Relaxed surfaces of SrNb2Se4 (Pmmn)

Miller indices refer to the conventional cell with roughly a = 7.1 Å, b = 15.5 Å, c = 6.1 Å. A slab's termination, or an adsorbate's site, needn't be the most stable one. Unless it was free, the lattice is the bulk crystal's, which may come from another functional.

A (010) slab (8 Nb, 16 Se and 4 Sr atoms), relaxed in r2SCAN:
28
Lattice="6.1373 0 0 0 7.0749 0 0 0 30.8643" pbc="T T F"
Sr 0.994 1.769 8.103
Se 3.155 1.769 9.892
Se 6.089 3.621 9.929
Se 3.038 5.306 9.882
Se 6.089 6.991 9.929
Nb 5.138 1.769 11.541
Nb 2.049 3.542 11.53
Nb 2.049 7.07 11.53
Nb 5.033 5.306 11.575
Se 3.121 1.769 13.165
Se 6.132 3.542 13.201
Se 2.983 5.306 13.203
Se 6.132 7.07 13.201
Sr 1.166 1.769 15.401
Sr 4.972 5.306 15.463
Se 0.006 0.005 17.663
Se 3.154 1.769 17.661
Se 0.006 3.533 17.663
Se 3.017 5.306 17.699
Nb 4.088 0.005 19.334
Nb 1.105 1.769 19.29
Nb 4.088 3.533 19.334
Nb 0.999 5.306 19.323
Se 0.048 0.083 20.936
Se 0.048 3.454 20.936
Se 3.099 1.769 20.982
Se 2.982 5.306 20.972
Sr 5.143 5.306 22.762
